Relaxed structures: Pm-3m ErMg(100) on Fm-3m TiN(100)

5 cells of ErMg(100) on 8 of TiN(100), with [02-1] along [001]; the film is strained by +1.0% and +1.0% in the plane and −1.1% along its normal. The learned potential PET-MAD placed the film on the substrate, for up to three pairs of terminations. DFT then relaxed up to 6 Å on each side of the interface, with the rest of the substrate held and the rest of the film rigid, and the same atoms of each slab alone.

The interface (20 Er, 20 Mg, 48 N and 48 Ti atoms), relaxed in r2SCAN+rVV10:
136
Lattice="5.9858 5.9858 0 -5.9858 5.9858 0 0 0 40.32" pbc="T T F"
N -2.991 2.993 6.924
N 0.001 2.993 6.924
N -5.984 5.985 6.924
N -2.992 5.985 6.924
N 0.001 5.985 6.924
N 2.994 5.985 6.924
N -2.992 8.978 6.924
N 0.001 8.978 6.924
Ti -1.496 4.487 7.106
Ti 1.496 4.487 7.106
Ti -4.489 7.48 7.106
Ti -1.496 7.48 7.106
Ti 1.496 7.48 7.106
Ti 4.489 7.48 7.106
Ti -1.496 10.473 7.106
Ti 1.496 10.473 7.106
Ti -0.002 2.991 9.108
Ti 2.991 2.991 9.108
N -1.497 4.488 9.087
N 1.496 4.488 9.087
Ti -2.995 5.984 9.108
Ti -0.002 5.984 9.108
Ti 2.991 5.984 9.108
Ti 5.984 5.984 9.108
N -4.49 7.481 9.087
N -1.497 7.481 9.087
N 1.496 7.481 9.087
N 4.489 7.481 9.087
Ti -0.002 8.977 9.108
Ti 2.991 8.977 9.108
N -1.497 10.473 9.087
N 1.496 10.473 9.087
Ti 1.494 1.496 11.188
N -0.001 2.992 11.217
N 2.992 2.992 11.217
Ti -1.499 4.489 11.188
Ti 1.494 4.489 11.188
Ti 4.487 4.489 11.188
N -2.993 5.984 11.217
N -0.001 5.984 11.217
N 2.992 5.984 11.217
N 5.985 5.984 11.217
Ti -1.499 7.482 11.188
Ti 1.494 7.482 11.188
Ti 4.487 7.482 11.188
N -0.001 8.977 11.217
N 2.992 8.977 11.217
Ti 1.494 10.475 11.188
Ti -0.008 0.013 13.34
N 1.494 1.503 13.302
Ti -0.03 2.989 13.339
N -1.501 4.489 13.272
N 1.501 4.489 13.302
Ti -2.987 5.979 13.342
Ti -0.003 5.985 13.334
Ti 2.989 6.021 13.344
N -1.507 7.491 13.306
N 1.493 7.481 13.282
N 4.489 7.479 13.274
Ti 3.005 8.961 13.322
N -1.499 10.465 13.311
N 1.491 10.472 13.292
Ti 2.984 2.992 13.359
Ti 0.016 8.954 13.352
Ti -1.455 1.457 15.361
N -0.006 3.011 15.432
Ti -1.508 4.533 15.362
Ti 1.519 4.486 15.448
N -3.009 5.985 15.431
N -0.01 5.989 15.428
N 3 5.982 15.443
Ti -1.529 7.514 15.44
Ti 1.47 7.46 15.379
N 2.996 8.971 15.394
Ti 1.455 10.478 15.429
N 0.004 11.961 15.441
Ti 1.509 1.509 15.452
N 2.981 3.006 15.487
N -0.002 8.968 15.462
Ti -1.499 10.448 15.461
Ti 3.048 8.91 17.348
Ti -0.103 3.074 17.43
Ti -3.015 5.949 17.431
Ti -0.03 5.976 17.414
Ti -0.001 11.96 17.449
Ti 2.943 3.033 17.541
Ti 3.031 6.075 17.462
Ti 0.061 8.901 17.504
N -1.468 1.513 17.556
N 1.448 1.516 17.639
N -1.546 4.491 17.554
N 1.524 7.464 17.595
N 1.53 10.428 17.593
N 1.47 4.54 17.664
N -1.519 7.461 17.672
N -1.479 10.479 17.665
Er -3.97 4.16 19.82
Er 0.916 1.582 19.898
Er 1.434 5.153 19.947
Er -1.674 7.129 19.982
Er -1.264 10.545 20
Mg 3.723 7.187 21.592
Mg -1.023 4.282 21.73
Mg 0.479 8.199 21.884
Mg 2.691 3.116 22.05
Mg -4.403 5.761 22.269
Er 1.504 5.669 23.641
Er -1.917 6.855 23.734
Er -0.955 10.532 23.689
Er 0.225 2.135 23.784
Er -3.266 3.269 23.852
Mg 2.709 3.297 25.545
Mg -0.883 4.494 25.545
Mg -4.474 5.691 25.545
Mg 3.906 6.888 25.545
Mg 0.314 8.086 25.545
Er 0.314 2.1 27.398
Er -3.277 3.297 27.398
Er 1.512 5.691 27.398
Er -2.08 6.888 27.398
Er -0.883 10.48 27.398
Mg 2.71 3.296 29.272
Mg -0.881 4.493 29.272
Mg -4.473 5.69 29.272
Mg 3.907 6.887 29.272
Mg 0.316 8.085 29.272
Er 0.314 2.098 31.186
Er -3.278 3.295 31.186
Er 1.511 5.69 31.186
Er -2.08 6.887 31.186
Er -0.883 10.478 31.186
Mg 2.71 3.294 33.145
Mg -0.882 4.491 33.145
Mg -4.473 5.688 33.145
Mg 3.907 6.885 33.145
Mg 0.316 8.082 33.145

The strained slab of Pm-3m ErMg(100) alone (20 Er and 20 Mg atoms), relaxed in r2SCAN+rVV10:
40
Lattice="5.9858 5.9858 0 -5.9858 5.9858 0 0 0 26.88" pbc="T T F"
Er 0.287 2.099 7.093
Er 1.485 5.695 7.093
Er -2.106 6.888 7.098
Er 2.684 9.286 7.096
Er -0.91 10.48 7.095
Mg 2.679 3.299 8.84
Mg -0.905 4.494 8.841
Mg -4.503 5.692 8.841
Mg 3.879 6.89 8.84
Mg 0.29 8.088 8.841
Er -2.106 6.889 10.648
Er 2.684 9.285 10.649
Er -0.911 10.48 10.649
Er 0.287 2.099 10.65
Er 1.486 5.694 10.65
Mg 2.683 3.298 12.47
Mg -0.909 4.495 12.47
Mg -4.5 5.692 12.47
Mg 3.88 6.889 12.47
Mg 0.289 8.086 12.47
Er 0.289 2.1 14.323
Er 1.486 5.692 14.323
Er -2.106 6.889 14.323
Er 2.683 9.284 14.323
Er -0.909 10.481 14.323
Mg 2.684 3.297 16.197
Mg -0.907 4.494 16.197
Mg -4.499 5.691 16.197
Mg 3.881 6.888 16.197
Mg 0.29 8.085 16.197
Er 0.288 2.099 18.11
Er 1.485 5.691 18.11
Er -2.106 6.888 18.11
Er 2.682 9.282 18.11
Er -0.909 10.479 18.11
Mg 2.684 3.294 20.069
Mg -0.907 4.492 20.069
Mg -4.499 5.689 20.069
Mg 3.881 6.886 20.069
Mg 0.29 8.083 20.069

The interface (20 Er, 20 Mg, 48 N and 48 Ti atoms), relaxed in r2SCAN+rVV10:
136
Lattice="5.9858 5.9858 0 -5.9858 5.9858 0 0 0 40.32" pbc="T T F"
N -2.991 2.993 7.104
N 0.001 2.993 7.104
N -5.984 5.985 7.104
N -2.992 5.985 7.104
N 0.001 5.985 7.104
N 2.994 5.985 7.104
N -2.992 8.978 7.104
N 0.001 8.978 7.104
Ti -1.496 4.487 7.286
Ti 1.496 4.487 7.286
Ti -4.489 7.48 7.286
Ti -1.496 7.48 7.286
Ti 1.496 7.48 7.286
Ti 4.489 7.48 7.286
Ti -1.496 10.473 7.286
Ti 1.496 10.473 7.286
Ti -0.002 2.991 9.287
Ti 2.991 2.991 9.287
N -1.497 4.488 9.267
N 1.496 4.488 9.267
Ti -2.995 5.984 9.287
Ti -0.002 5.984 9.287
Ti 2.991 5.984 9.287
Ti 5.984 5.984 9.287
N -4.49 7.481 9.267
N -1.497 7.481 9.267
N 1.496 7.481 9.267
N 4.489 7.481 9.267
Ti -0.002 8.977 9.287
Ti 2.991 8.977 9.287
N -1.497 10.473 9.267
N 1.496 10.473 9.267
Ti 1.494 1.496 11.367
N -0.001 2.992 11.397
N 2.992 2.992 11.397
Ti -1.499 4.489 11.367
Ti 1.494 4.489 11.367
Ti 4.487 4.489 11.367
N -2.993 5.984 11.397
N -0.001 5.984 11.397
N 2.992 5.984 11.397
N 5.985 5.984 11.397
Ti -1.499 7.482 11.367
Ti 1.494 7.482 11.367
Ti 4.487 7.482 11.367
N -0.001 8.977 11.397
N 2.992 8.977 11.397
Ti 1.494 10.475 11.367
N -1.496 1.497 13.458
Ti -0.011 2.986 13.519
N -4.489 4.495 13.479
N -1.501 4.493 13.48
N 1.494 4.488 13.471
N 4.489 4.49 13.459
Ti -2.995 5.983 13.528
Ti 0.009 5.993 13.516
Ti 3.001 5.994 13.502
Ti 5.962 5.984 13.514
N -4.487 7.479 13.484
N -1.502 7.474 13.482
N 1.493 7.48 13.456
Ti -2.981 8.989 13.519
Ti -0.003 8.978 13.509
Ti 2.99 8.958 13.514
N -0.003 0.006 15.623
Ti -1.474 1.532 15.552
N 0.002 2.995 15.624
Ti 1.492 4.449 15.601
Ti -4.489 4.503 15.617
Ti -1.51 4.492 15.622
N -3.001 5.978 15.65
N 0.001 5.974 15.611
N 2.995 5.987 15.592
Ti -4.463 7.492 15.625
Ti -1.524 7.47 15.617
Ti 1.466 7.494 15.553
N -2.987 8.98 15.636
N -0.001 8.977 15.621
N 2.977 8.978 15.62
Ti -1.485 10.444 15.562
Ti -0.028 2.97 17.64
Ti 0.058 5.995 17.609
Ti 3.043 6.034 17.565
Ti 5.914 6.006 17.634
Ti 2.934 8.902 17.626
Ti -0.002 8.965 17.65
N 1.517 4.509 17.741
N 4.494 4.509 17.719
Ti -3.02 5.948 17.7
N 1.499 7.464 17.701
N 4.475 7.487 17.721
Ti -2.93 9.033 17.67
N 1.499 1.518 17.785
N -1.51 4.458 17.788
N -1.475 7.453 17.794
N 1.453 10.475 17.79
Mg 1.716 4.819 19.813
Mg -1.672 4.038 19.943
Mg 1.591 1.763 19.983
Mg -1.226 7.194 19.98
Mg 0.997 10.527 19.958
Er 1.525 7.941 21.739
Er -0.876 1.008 21.871
Er -2.093 9.458 21.926
Er -3.194 5.768 22.181
Er 0.248 4.525 22.325
Mg 1.542 2.123 23.837
Mg -2.169 3.253 23.824
Mg 2.753 5.795 23.841
Mg -0.856 7.085 23.821
Mg 0.339 10.486 23.756
Er -0.875 0.962 25.631
Er 0.322 4.553 25.631
Er -3.27 5.75 25.631
Er 1.519 8.145 25.631
Er -2.073 9.342 25.631
Mg 1.519 2.159 27.484
Mg -2.073 3.356 27.484
Mg 2.716 5.75 27.484
Mg -0.875 6.947 27.484
Mg 0.322 10.539 27.484
Er -0.88 0.963 29.396
Er 0.317 4.554 29.396
Er -3.274 5.751 29.396
Er 1.515 8.146 29.396
Er -2.077 9.343 29.396
Mg 1.52 2.161 31.297
Mg -2.071 3.358 31.297
Mg 2.717 5.753 31.297
Mg -0.874 6.95 31.297
Mg 0.323 10.541 31.297
Er -0.875 0.962 33.138
Er 0.322 4.553 33.138
Er -3.27 5.75 33.138
Er 1.519 8.145 33.138
Er -2.073 9.342 33.138

The strained slab of Pm-3m ErMg(100) alone (20 Er and 20 Mg atoms), relaxed in r2SCAN+rVV10:
40
Lattice="5.9858 5.9858 0 -5.9858 5.9858 0 0 0 26.88" pbc="T T F"
Mg 1.53 2.148 6.944
Mg -2.063 3.35 6.941
Mg 2.728 5.737 6.942
Mg -0.87 6.939 6.941
Mg 0.331 10.538 6.943
Er -0.868 0.955 8.916
Er 0.332 4.545 8.915
Er -3.26 5.742 8.916
Er 1.528 8.136 8.914
Er -2.062 9.334 8.916
Mg 1.528 2.151 10.759
Mg -2.064 3.348 10.76
Mg 2.725 5.742 10.76
Mg -0.866 6.94 10.76
Mg 0.331 10.531 10.759
Er -0.866 0.954 12.57
Er 0.331 4.545 12.57
Er -3.261 5.743 12.57
Er 1.528 8.137 12.57
Er -2.064 9.334 12.57
Mg 1.528 2.151 14.424
Mg -2.064 3.348 14.424
Mg 2.725 5.743 14.424
Mg -0.866 6.94 14.424
Mg 0.331 10.531 14.424
Er -0.871 0.955 16.336
Er 0.326 4.546 16.336
Er -3.265 5.744 16.336
Er 1.524 8.138 16.336
Er -2.068 9.335 16.336
Mg 1.529 2.154 18.237
Mg -2.062 3.351 18.237
Mg 2.726 5.745 18.237
Mg -0.865 6.942 18.237
Mg 0.332 10.534 18.237
Er -0.866 0.954 20.078
Er 0.331 4.545 20.078
Er -3.261 5.743 20.078
Er 1.528 8.137 20.078
Er -2.064 9.334 20.078
